Relaxed structures from a DFT study of Pd-Al divacancy in Pd2Al3 (P-3m1)

They can include metastable forms and reference structures, such as a clean host or a free molecule. Learned potentials proposed many of the starting structures, and made any amorphous part.

A periodic cell (Al80Pd53), relaxed in r2SCAN:
133
Lattice="12.6537 0 0 -6.3269 10.9584 0 0 0 15.4867" pbc="T T T"
Al -2.048 3.667 0.035
Al 2.049 3.667 0.035
Al 0 7.229 0.052
Pd 0 2.415 0.788
Pd 4.234 2.443 0.817
Pd 8.421 2.443 0.817
Pd -2.107 6.077 0.795
Pd 2.108 6.077 0.794
Pd 6.327 6.073 0.815
Pd 0.001 9.738 0.809
Pd -4.225 9.753 0.812
Pd 4.226 9.753 0.812
Al 0.001 4.84 1.738
Al 2.092 1.198 1.805
Al 6.327 1.215 1.827
Al 10.563 1.198 1.806
Al 4.227 4.869 1.83
Al 8.428 4.869 1.83
Al -2.14 8.542 1.813
Al 2.142 8.542 1.813
Al 6.327 8.57 1.805
Al 0.001 2.444 3.313
Al 4.209 2.431 3.329
Al 8.446 2.431 3.329
Al -2.092 6.082 3.316
Al 2.093 6.082 3.316
Al 6.328 6.106 3.332
Al -4.224 9.745 3.328
Al 0.001 9.733 3.322
Al 4.226 9.745 3.328
Pd 2.104 1.219 4.344
Pd 10.551 1.219 4.344
Pd 0.001 4.869 4.331
Pd -2.108 8.521 4.344
Pd 2.109 8.521 4.344
Pd 6.328 8.528 4.344
Pd 6.327 1.216 4.351
Pd 4.216 4.872 4.351
Pd 8.439 4.872 4.351
Al -2.105 3.654 5.147
Al 2.106 3.654 5.147
Al 6.327 3.655 5.145
Al 0.001 7.301 5.149
Al 0.001 0.003 5.17
Al 4.216 0 5.153
Al 8.439 0 5.153
Al -4.217 7.307 5.154
Al 4.219 7.307 5.154
Pd 0.001 2.436 5.97
Pd 4.218 2.436 5.975
Pd 8.437 2.436 5.975
Pd -2.107 6.089 5.972
Pd 2.109 6.089 5.972
Pd 6.327 6.09 5.977
Pd -4.217 9.742 5.972
Pd 0.001 9.739 5.972
Pd 4.218 9.742 5.972
Al 2.106 1.218 6.989
Al 6.327 1.218 6.988
Al 10.549 1.218 6.989
Al 0.001 4.867 6.984
Al 4.217 4.873 6.991
Al 8.438 4.873 6.991
Al -2.112 8.523 6.987
Al 2.113 8.523 6.987
Al 6.327 8.527 6.99
Al 0.001 2.439 8.501
Al 4.215 2.436 8.496
Al 8.44 2.436 8.496
Al -2.102 6.086 8.5
Al 2.104 6.086 8.5
Al 6.328 6.096 8.501
Al -4.221 9.741 8.499
Al 0.001 9.738 8.494
Al 4.222 9.741 8.499
Pd 2.107 1.221 9.516
Pd 6.328 1.22 9.509
Pd 10.548 1.221 9.516
Pd 0.001 4.87 9.515
Pd 4.215 4.873 9.515
Pd 8.44 4.873 9.515
Pd -2.107 8.52 9.511
Pd 2.109 8.52 9.511
Pd 6.328 8.524 9.518
Al 0.001 0.008 10.326
Al 4.218 0 10.331
Al 8.437 0 10.331
Al -2.105 3.653 10.323
Al 2.106 3.653 10.323
Al 6.328 3.655 10.327
Al -4.211 7.305 10.34
Al 0.001 7.304 10.333
Al 4.213 7.305 10.34
Pd 4.219 2.437 11.136
Pd 8.436 2.437 11.136
Pd 6.328 6.091 11.14
Pd -4.221 9.742 11.139
Pd 0.001 9.742 11.132
Pd 4.222 9.742 11.139
Pd 0.001 2.445 11.163
Pd -2.099 6.081 11.153
Pd 2.1 6.081 11.153
Al 2.118 1.207 12.156
Al 6.327 1.222 12.158
Al 10.537 1.207 12.156
Al 0.001 4.856 12.212
Al 4.231 4.868 12.158
Al 8.424 4.868 12.158
Al -2.124 8.538 12.154
Al 2.125 8.538 12.154
Al 6.327 8.534 12.165
Al 0.001 2.333 13.685
Al 4.197 2.424 13.668
Al 8.457 2.424 13.668
Al -2.105 6.088 13.667
Al 2.106 6.088 13.667
Al 6.327 6.115 13.673
Al 0.001 9.74 13.653
Al -4.245 9.768 13.686
Al 4.247 9.768 13.686
Pd 2.113 1.241 14.669
Pd 6.327 1.214 14.671
Pd 10.542 1.241 14.669
Pd 4.191 4.864 14.671
Pd 8.463 4.864 14.672
Pd -2.07 8.493 14.666
Pd 2.071 8.493 14.666
Pd 6.327 8.532 14.673
Al 6.327 3.659 15.455
Al -4.227 7.326 15.483
Al 4.228 7.326 15.483
Al -2.125 10.952 15.473
Al 2.126 10.952 15.473

A periodic cell (Al80Pd53), relaxed in r2SCAN:
133
Lattice="12.6537 0 0 -6.3269 10.9584 0 0 0 15.4867" pbc="T T T"
Al 8.454 0.001 0.001
Al -2.092 3.634 0.012
Al -4.226 7.33 0.012
Al 0 7.306 0.024
Al 4.227 7.321 0.001
Pd 0.013 2.416 0.836
Pd 4.22 2.437 0.839
Pd 8.426 2.444 0.82
Pd -2.113 6.086 0.813
Pd 2.113 6.086 0.81
Pd 6.329 6.075 0.82
Pd 0.001 9.745 0.81
Pd 4.226 9.746 0.813
Pd -4.228 9.761 0.836
Al 2.087 1.205 1.844
Al 6.336 1.219 1.832
Al 10.574 1.195 1.807
Al -0.001 4.845 1.817
Al 4.224 4.878 1.832
Al 8.435 4.87 1.839
Al -2.131 8.535 1.817
Al 2.136 8.539 1.817
Al 6.321 8.56 1.807
Al 0.003 2.425 3.341
Al 4.204 2.428 3.349
Al 8.45 2.419 3.338
Al -2.094 6.097 3.333
Al 2.105 6.093 3.328
Al 6.319 6.11 3.338
Al -4.226 9.749 3.341
Al 0.002 9.736 3.327
Al 4.222 9.744 3.328
Pd 10.576 1.206 4.345
Pd 0.024 4.851 4.343
Pd 2.109 8.524 4.344
Pd -2.114 8.556 4.343
Pd 6.332 8.557 4.345
Pd 6.3 1.207 4.35
Pd 4.195 4.854 4.35
Pd 8.438 4.872 4.356
Al 8.438 0.005 5.145
Al 6.331 3.656 5.136
Al 10.542 3.654 5.148
Al -0.003 7.304 5.146
Al 4.223 7.306 5.145
Al 8.435 7.304 5.148
Al 0.06 0.035 5.21
Al 4.152 0.04 5.19
Al 2.11 3.576 5.19
Pd 0.002 2.435 5.956
Pd 4.218 2.436 5.963
Pd 8.437 2.432 5.972
Pd -2.103 6.092 5.968
Pd 2.108 6.087 5.97
Pd 6.324 6.092 5.972
Pd -4.218 9.744 5.955
Pd -0.002 9.741 5.97
Pd 4.219 9.742 5.969
Al 2.109 1.218 6.912
Al 6.333 1.217 6.989
Al 10.541 1.216 6.988
Al 0 4.872 6.986
Al 4.22 4.877 6.989
Al 8.436 4.871 6.988
Al -2.108 8.523 6.986
Al 2.111 8.525 6.983
Al 6.323 8.522 6.988
Al 0.014 2.427 8.486
Al 4.203 2.427 8.488
Al 8.439 2.435 8.498
Al -2.108 6.089 8.495
Al 2.109 6.087 8.492
Al 6.328 6.092 8.498
Al -0.001 9.742 8.492
Al 4.221 9.743 8.493
Al -4.218 9.758 8.486
Pd 2.11 1.219 9.5
Pd 6.325 1.22 9.511
Pd 10.547 1.219 9.512
Pd 0.001 4.869 9.508
Pd 4.219 4.868 9.511
Pd 8.435 4.871 9.508
Pd -2.11 8.526 9.508
Pd 2.109 8.523 9.507
Pd 6.329 8.525 9.512
Al 0.004 0.003 10.304
Al 4.213 0.002 10.321
Al 8.438 0.001 10.327
Al 2.108 3.648 10.321
Al -2.106 3.652 10.328
Al 6.327 3.653 10.325
Al -4.218 7.309 10.328
Al 0 7.306 10.338
Al 4.219 7.308 10.328
Pd 0 2.432 11.139
Pd 4.219 2.436 11.14
Pd 8.437 2.436 11.139
Pd -2.11 6.088 11.134
Pd 2.111 6.088 11.133
Pd 6.328 6.089 11.139
Pd -4.221 9.742 11.139
Pd 0 9.743 11.133
Pd 4.221 9.743 11.137
Al 2.103 1.215 12.153
Al 6.327 1.225 12.16
Al 10.553 1.216 12.159
Al 0 4.853 12.155
Al 4.224 4.867 12.16
Al 8.432 4.869 12.16
Al -2.125 8.533 12.155
Al 2.123 8.532 12.152
Al 6.33 8.532 12.159
Al 0.005 2.387 13.685
Al 4.188 2.418 13.674
Al 8.466 2.423 13.672
Al -2.109 6.088 13.657
Al 2.108 6.088 13.653
Al 6.331 6.12 13.672
Al 0 9.74 13.653
Al -4.257 9.77 13.685
Al 4.258 9.764 13.677
Pd 2.103 1.214 14.674
Pd 6.325 1.217 14.677
Pd 10.558 1.213 14.674
Pd 0.002 4.88 14.671
Pd 4.216 4.869 14.678
Pd 8.44 4.873 14.679
Pd -2.1 8.52 14.671
Pd 2.097 8.516 14.664
Pd 6.33 8.537 14.674
Al 4.202 0.001 15.477
Al 2.102 3.638 15.478
Al 6.323 3.651 15.478

A periodic cell (Al80Pd53), relaxed in r2SCAN:
133
Lattice="12.6537 0 0 -6.3269 10.9584 0 0 0 15.4867" pbc="T T T"
Al -4.218 7.312 0.005
Al 0.001 7.307 0.015
Al 4.221 7.312 0.006
Al -2.117 10.951 0.01
Al 2.12 10.951 0.011
Pd 4.207 2.447 0.82
Pd 8.449 2.447 0.82
Pd -2.103 6.052 0.814
Pd 2.105 6.052 0.814
Pd 6.328 6.078 0.821
Pd -4.221 9.746 0.813
Pd 0.001 9.741 0.811
Pd 4.225 9.747 0.813
Al 2.085 1.189 1.792
Al 6.328 1.23 1.828
Al 10.57 1.19 1.792
Al 0.001 4.878 1.819
Al 4.222 4.868 1.832
Al 8.434 4.869 1.832
Al -2.133 8.526 1.814
Al 2.136 8.526 1.814
Al 6.328 8.573 1.804
Al 4.216 2.434 3.333
Al 8.439 2.435 3.333
Al 0.001 2.453 3.277
Al -2.115 6.099 3.332
Al 2.116 6.099 3.332
Al 6.328 6.106 3.332
Al -4.222 9.739 3.322
Al 0.001 9.738 3.323
Al 4.224 9.739 3.322
Pd 2.092 1.228 4.319
Pd 10.564 1.228 4.319
Pd 0.001 4.867 4.336
Pd -2.108 8.527 4.346
Pd 2.11 8.527 4.346
Pd 6.328 8.531 4.346
Pd 6.327 1.216 4.353
Pd 4.218 4.875 4.354
Pd 8.437 4.875 4.354
Al 4.209 0.008 5.14
Al 8.446 0.008 5.14
Al 6.327 3.655 5.144
Al 0.001 0.006 5.175
Al -2.107 3.654 5.164
Al 2.108 3.654 5.164
Al -4.22 7.311 5.155
Al 0.001 7.306 5.153
Al 4.221 7.311 5.155
Pd 0 2.44 5.967
Pd 4.213 2.435 5.972
Pd 8.442 2.435 5.972
Pd -2.107 6.091 5.973
Pd 2.108 6.091 5.973
Pd 6.327 6.091 5.979
Pd -4.218 9.75 5.966
Pd 0.001 9.745 5.97
Pd 4.219 9.75 5.966
Al 2.103 1.222 6.982
Al 6.327 1.219 6.987
Al 10.551 1.222 6.982
Al 0.001 4.868 6.985
Al 4.219 4.87 6.992
Al 8.436 4.87 6.992
Al -2.109 8.53 6.985
Al 2.11 8.53 6.985
Al 6.327 8.529 6.988
Al 0.001 2.435 8.497
Al 4.215 2.432 8.497
Al 8.44 2.432 8.497
Al -2.106 6.09 8.495
Al 2.107 6.09 8.495
Al 6.327 6.091 8.499
Al -4.219 9.746 8.494
Al 0.001 9.741 8.495
Al 4.22 9.746 8.494
Pd 2.11 1.219 9.513
Pd 6.327 1.22 9.512
Pd 10.545 1.219 9.513
Pd 0.001 4.874 9.508
Pd 4.22 4.868 9.514
Pd 8.435 4.868 9.514
Pd -2.109 8.524 9.509
Pd 2.11 8.524 9.509
Pd 6.327 8.522 9.512
Al 0.001 0.003 10.316
Al 4.215 0 10.331
Al 8.44 0 10.331
Al 6.327 3.65 10.332
Al -2.104 3.651 10.336
Al 2.105 3.651 10.336
Al -4.218 7.307 10.331
Al 0.001 7.306 10.343
Al 4.219 7.307 10.331
Pd 0.001 2.434 11.142
Pd 4.213 2.432 11.143
Pd 8.442 2.432 11.143
Pd -2.11 6.086 11.135
Pd 2.111 6.086 11.135
Pd 6.327 6.087 11.142
Pd -4.221 9.743 11.139
Pd 0.001 9.745 11.135
Pd 4.223 9.744 11.139
Al 2.081 1.218 12.166
Al 6.328 1.22 12.157
Al 10.574 1.218 12.166
Al 0.001 4.846 12.16
Al 4.221 4.866 12.162
Al 8.434 4.866 12.162
Al -2.122 8.531 12.154
Al 2.124 8.531 12.154
Al 6.328 8.528 12.158
Al 0.001 2.412 13.736
Al 4.195 2.425 13.669
Al 8.461 2.425 13.669
Al -2.109 6.087 13.656
Al 2.111 6.087 13.656
Al 6.328 6.115 13.674
Al 0.001 9.731 13.654
Al -4.261 9.759 13.681
Al 4.264 9.759 13.681
Pd 2.104 1.211 14.68
Pd 6.328 1.215 14.676
Pd 10.552 1.212 14.68
Pd 0.001 4.871 14.686
Pd 4.213 4.866 14.678
Pd 8.443 4.866 14.678
Pd -2.097 8.509 14.669
Pd 2.1 8.509 14.669
Pd 6.328 8.528 14.674
Al -2.035 3.594 15.459
Al 2.037 3.594 15.46
Al 6.328 3.649 15.482

A periodic cell (Al80Pd53), relaxed in r2SCAN:
133
Lattice="12.6537 0 0 -6.3269 10.9584 0 0 0 15.4867" pbc="T T T"
Al 0.007 0.005 0.01
Al 4.221 -0.001 0.008
Al 8.448 0.002 0.032
Al -2.09 3.643 0.025
Al 2.109 3.646 0.009
Al 6.331 3.645 0.011
Al -4.208 7.307 0.012
Al 0.005 7.295 0.032
Al 4.219 7.306 0.002
Pd 0.027 2.421 0.748
Pd 4.215 2.432 0.824
Pd 8.448 2.437 0.817
Pd -2.103 6.078 0.817
Pd 2.116 6.082 0.812
Pd 6.331 6.087 0.815
Pd -4.215 9.747 0.825
Pd 0.006 9.738 0.81
Pd 4.228 9.739 0.812
Al 6.336 1.223 1.829
Al 4.222 4.876 1.829
Al 8.441 4.868 1.837
Al -2.107 8.514 1.829
Al 2.121 8.517 1.832
Al 6.325 8.518 1.83
Al 2.051 1.252 1.875
Al 10.661 1.275 1.88
Al 0.009 4.742 1.879
Al 4.193 2.412 3.339
Al 8.453 2.407 3.335
Al -2.076 6.088 3.335
Al 2.084 6.073 3.332
Al 6.318 6.094 3.341
Al 0.001 9.741 3.332
Al -4.21 9.775 3.339
Al 4.219 9.771 3.332
Pd 6.293 1.209 4.347
Pd 4.188 4.849 4.346
Pd 2.108 8.524 4.348
Pd -2.118 8.558 4.347
Pd 6.331 8.561 4.346
Pd 10.52 1.183 4.38
Pd 0.017 4.911 4.379
Pd 8.439 4.869 4.351
Al -2.074 3.633 5.041
Al 2.058 3.569 5.148
Al 6.325 3.656 5.145
Al 4.224 7.303 5.138
Al 8.433 7.307 5.145
Al 4.15 0.04 5.199
Al 8.432 0.006 5.161
Al 0.047 0.086 5.151
Al -0.007 7.307 5.162
Pd 4.198 2.441 5.949
Pd -4.232 9.757 5.95
Pd 8.423 2.444 5.975
Pd -0.028 2.452 5.995
Pd -2.122 6.095 5.975
Pd 2.121 6.098 5.981
Pd 6.325 6.09 5.969
Pd -0.007 9.745 5.973
Pd 4.216 9.726 5.981
Al 2.079 1.236 6.901
Al 6.325 1.226 6.985
Al 10.54 1.22 6.989
Al -0.004 4.874 6.988
Al 4.214 4.877 6.986
Al 8.441 4.868 6.986
Al -2.116 8.521 6.985
Al 2.11 8.523 6.989
Al 6.32 8.524 6.987
Al 0.009 2.431 8.487
Al 4.194 2.427 8.477
Al 8.435 2.438 8.495
Al -2.11 6.088 8.495
Al 2.106 6.086 8.494
Al 6.329 6.088 8.493
Al -0.004 9.744 8.491
Al 4.22 9.746 8.495
Al -4.222 9.767 8.477
Pd 2.108 1.219 9.495
Pd 6.321 1.22 9.508
Pd 10.544 1.219 9.513
Pd -0.001 4.872 9.513
Pd 4.216 4.867 9.51
Pd 8.438 4.87 9.511
Pd -2.113 8.528 9.508
Pd 2.108 8.525 9.513
Pd 6.33 8.528 9.51
Al 0.002 0.006 10.318
Al 4.212 0.004 10.312
Al 8.435 0.003 10.32
Al 2.106 3.649 10.318
Al -2.106 3.652 10.328
Al 6.326 3.654 10.319
Al -4.219 7.307 10.32
Al -0.001 7.306 10.32
Al 4.22 7.305 10.318
Pd -0.001 2.437 11.134
Pd 4.221 2.437 11.133
Pd 8.435 2.436 11.138
Pd -2.109 6.09 11.138
Pd 2.111 6.09 11.139
Pd 6.328 6.089 11.138
Pd -4.218 9.739 11.133
Pd -0.002 9.743 11.136
Pd 4.218 9.74 11.139
Al 2.107 1.22 12.143
Al 6.327 1.219 12.154
Al 10.553 1.221 12.157
Al 0.002 4.863 12.157
Al 4.218 4.868 12.154
Al 8.439 4.869 12.156
Al -2.109 8.523 12.154
Al 2.11 8.524 12.154
Al 6.33 8.526 12.154
Al 0.009 2.431 13.657
Al 4.218 2.429 13.661
Al 8.442 2.432 13.665
Al -2.102 6.085 13.665
Al 2.107 6.086 13.662
Al 6.333 6.086 13.663
Al -4.211 9.745 13.661
Al 0.005 9.739 13.661
Al 4.22 9.744 13.663
Pd 2.131 1.206 14.661
Pd 6.331 1.213 14.676
Pd 10.543 1.211 14.68
Pd 0.005 4.877 14.679
Pd 4.223 4.864 14.675
Pd 8.442 4.868 14.677
Pd -2.102 8.523 14.676
Pd 2.11 8.523 14.674
Pd 6.336 8.524 14.675

A periodic cell (Al80Pd53), relaxed in r2SCAN:
133
Lattice="12.6537 0 0 -6.3269 10.9584 0 0 0 15.4867" pbc="T T T"
Al 4.219 -0.001 0.029
Al 8.45 0.002 0.04
Al 6.33 3.638 0.035
Al -4.203 7.311 0.035
Al 0.005 7.293 0.04
Al 4.214 7.308 0.022
Pd 4.177 2.429 0.834
Pd 8.486 2.445 0.822
Pd -2.092 6.04 0.822
Pd 2.103 6.046 0.814
Pd 6.33 6.087 0.819
Pd 0.006 9.738 0.808
Pd -4.232 9.779 0.834
Pd 4.252 9.768 0.814
Al 6.348 1.226 1.82
Al 4.211 4.878 1.83
Al 8.445 4.865 1.841
Al -2.105 8.501 1.819
Al 2.13 8.511 1.82
Al 6.317 8.526 1.829
Al 1.938 1.316 1.877
Al 10.778 1.325 1.857
Al 0.024 4.615 1.857
Pd 0.132 2.36 3.165
Al 4.256 2.436 3.325
Al 8.446 2.402 3.333
Al -2.075 6.096 3.333
Al 2.083 6.095 3.33
Al 6.313 6.096 3.341
Al -4.199 9.707 3.325
Al 0.003 9.739 3.327
Al 4.199 9.761 3.33
Pd 6.295 1.202 4.344
Pd 4.177 4.847 4.348
Pd 2.102 8.527 4.338
Pd -2.111 8.559 4.344
Pd 6.327 8.572 4.348
Pd 10.505 1.183 4.38
Pd 0.011 4.923 4.38
Pd 8.439 4.869 4.354
Al 0.166 0.197 4.862
Al 2.022 3.413 4.866
Al -2.073 3.632 5.031
Al 4.219 7.306 5.145
Al 4.152 0.039 5.22
Al 8.434 0.004 5.167
Al 6.324 3.657 5.152
Al -0.004 7.306 5.167
Al 8.431 7.307 5.152
Pd 4.182 2.443 5.938
Pd -4.242 9.769 5.938
Pd 8.428 2.447 5.975
Pd -0.031 2.453 6.016
Pd -2.123 6.089 5.975
Pd 2.118 6.076 5.971
Pd 6.319 6.093 5.965
Pd -0.001 9.742 5.971
Pd 4.233 9.74 5.971
Al 2.071 1.24 6.908
Al 6.322 1.23 6.981
Al 10.561 1.214 6.988
Al 0.012 4.859 6.988
Al 4.195 4.864 6.979
Al 8.437 4.87 6.988
Al -2.122 8.522 6.981
Al 2.127 8.513 6.974
Al 6.321 8.547 6.979
Al 0.006 2.432 8.503
Al 4.191 2.426 8.473
Al 8.44 2.432 8.494
Al -2.103 6.087 8.494
Al 2.104 6.085 8.489
Al 6.322 6.091 8.489
Al 0 9.741 8.488
Al 4.218 9.748 8.489
Al -4.223 9.769 8.472
Pd 2.109 1.218 9.503
Pd 6.32 1.218 9.508
Pd 10.542 1.216 9.519
Pd 0.001 4.874 9.519
Pd 4.215 4.867 9.509
Pd 8.437 4.87 9.511
Pd -2.112 8.529 9.508
Pd 2.108 8.524 9.508
Pd 6.329 8.528 9.509
Al 0.002 0.007 10.329
Al 4.212 0.004 10.315
Al 8.435 0.001 10.324
Al 2.104 3.648 10.329
Al -2.104 3.65 10.333
Al 6.325 3.653 10.315
Al -4.219 7.307 10.315
Al -0.001 7.306 10.324
Al 4.219 7.305 10.319
Pd 4.219 2.436 11.135
Pd 8.435 2.436 11.139
Pd -2.11 6.089 11.139
Pd 2.11 6.088 11.139
Pd 6.326 6.089 11.139
Pd -4.218 9.739 11.135
Pd -0.001 9.742 11.14
Pd 4.219 9.74 11.139
Pd -0.001 2.436 11.155
Al 2.099 1.224 12.157
Al 6.327 1.218 12.154
Al 10.56 1.227 12.169
Al 0 4.853 12.169
Al 4.217 4.865 12.158
Al 8.438 4.869 12.159
Al -2.109 8.523 12.154
Al 2.111 8.523 12.153
Al 6.331 8.527 12.158
Al 0.01 2.429 13.743
Al 4.222 2.428 13.665
Al 8.432 2.431 13.667
Al -2.107 6.093 13.667
Al 2.111 6.089 13.664
Al 6.33 6.087 13.668
Al -4.21 9.741 13.665
Al 0.006 9.737 13.662
Al 4.219 9.739 13.664
Pd 2.126 1.208 14.68
Pd 6.329 1.218 14.685
Pd 10.546 1.213 14.693
Pd 0.005 4.871 14.693
Pd 4.222 4.86 14.68
Pd 8.435 4.871 14.678
Pd -2.108 8.521 14.685
Pd 2.117 8.519 14.682
Pd 6.338 8.525 14.68
Al 0.01 0.08 15.45
Al -2.045 3.616 15.43
Al 2.045 3.604 15.45

A periodic cell (Al80Pd53), relaxed in r2SCAN:
133
Lattice="12.6537 0 0 -6.3269 10.9584 0 0 0 15.4867" pbc="T T T"
Al -4.218 7.322 0.007
Al 0.001 7.295 0.039
Al 4.22 7.322 0.007
Al 0.001 2.024 0.72
Pd 4.237 2.453 0.812
Pd 8.418 2.453 0.813
Pd -2.11 6.072 0.808
Pd 2.112 6.072 0.807
Pd 6.328 6.079 0.825
Pd -4.224 9.74 0.815
Pd 0.001 9.745 0.809
Pd 4.224 9.739 0.814
Al 6.328 1.218 1.828
Al 0.001 4.786 1.843
Al 4.225 4.878 1.833
Al 8.431 4.878 1.834
Al -2.133 8.535 1.816
Al 2.134 8.535 1.816
Al 6.328 8.561 1.812
Al 2.261 1.142 1.875
Al 10.393 1.141 1.875
Al 4.228 2.448 3.345
Al 8.427 2.448 3.345
Al -2.094 6.082 3.325
Al 2.095 6.082 3.324
Al 6.328 6.106 3.34
Al -4.227 9.73 3.337
Al 0.001 9.735 3.326
Al 4.228 9.73 3.337
Pd 0.001 4.916 4.348
Pd -2.107 8.519 4.346
Pd 2.109 8.519 4.346
Pd 2.164 1.185 4.367
Pd 6.328 1.219 4.354
Pd 10.491 1.185 4.366
Pd 4.217 4.872 4.354
Pd 8.438 4.872 4.354
Pd 6.328 8.528 4.353
Al 0.001 0.043 5.074
Al -2.07 3.627 5.056
Al 2.071 3.627 5.056
Al 6.328 3.657 5.17
Al -4.218 7.306 5.168
Al 0.001 7.299 5.165
Al 4.219 7.306 5.168
Al -2.109 10.957 5.17
Al 2.11 10.957 5.17
Pd 0.001 2.432 5.961
Pd 4.223 2.446 5.987
Pd 8.433 2.446 5.986
Pd -2.115 6.082 5.976
Pd 2.116 6.082 5.976
Pd 6.328 6.089 5.978
Pd -4.223 9.732 5.981
Pd 0.001 9.736 5.974
Pd 4.224 9.732 5.981
Al 2.096 1.224 6.981
Al 6.328 1.223 6.993
Al 10.56 1.224 6.981
Al 0.001 4.85 6.973
Al 4.213 4.868 6.994
Al 8.442 4.868 6.994
Al -2.115 8.518 6.988
Al 2.116 8.518 6.988
Al 6.327 8.531 6.994
Al 0.001 2.435 8.472
Al 4.214 2.435 8.5
Al 8.441 2.435 8.499
Al -2.105 6.086 8.493
Al 2.106 6.086 8.493
Al 6.328 6.092 8.497
Al -4.218 9.745 8.498
Al 0.001 9.74 8.493
Al 4.219 9.745 8.498
Pd 2.11 1.219 9.509
Pd 6.328 1.221 9.517
Pd 10.545 1.219 9.509
Pd 0.001 4.872 9.502
Pd 4.219 4.871 9.518
Pd 8.436 4.871 9.518
Pd -2.108 8.523 9.513
Pd 2.109 8.522 9.513
Pd 6.327 8.526 9.521
Al 0.001 0.001 10.31
Al 4.216 0.001 10.323
Al 8.44 0.001 10.322
Al -2.107 3.654 10.323
Al 2.109 3.654 10.323
Al 6.328 3.654 10.33
Al -4.217 7.31 10.329
Al 0.001 7.306 10.326
Al 4.218 7.31 10.329
Pd 0.001 2.433 11.111
Pd 4.214 2.433 11.146
Pd 8.441 2.433 11.146
Pd -2.104 6.088 11.139
Pd 2.105 6.087 11.139
Pd 6.328 6.091 11.141
Pd -4.219 9.749 11.146
Pd 0.001 9.742 11.134
Pd 4.221 9.749 11.146
Al 2.105 1.212 12.164
Al 6.328 1.217 12.155
Al 10.55 1.212 12.164
Al 0.001 4.865 12.155
Al 4.22 4.87 12.156
Al 8.436 4.87 12.156
Al -2.122 8.536 12.154
Al 2.124 8.536 12.153
Al 6.328 8.537 12.161
Al 0.001 2.432 13.594
Al 4.2 2.426 13.67
Al 8.455 2.426 13.67
Al -2.107 6.096 13.657
Al 2.108 6.096 13.657
Al 6.328 6.127 13.665
Al 0.001 9.737 13.655
Al -4.259 9.763 13.689
Al 4.261 9.762 13.689
Pd 2.056 1.243 14.712
Pd 6.328 1.212 14.667
Pd 10.599 1.243 14.713
Pd 0 4.838 14.7
Pd 4.232 4.884 14.669
Pd 8.424 4.884 14.668
Pd -2.088 8.514 14.664
Pd 2.09 8.514 14.664
Pd 6.328 8.525 14.676
Al 2.125 3.657 15.444
Al 10.53 3.657 15.444
Al 4.202 -0.001 15.465
Al 8.454 -0.001 15.465
Al 6.328 3.656 15.47
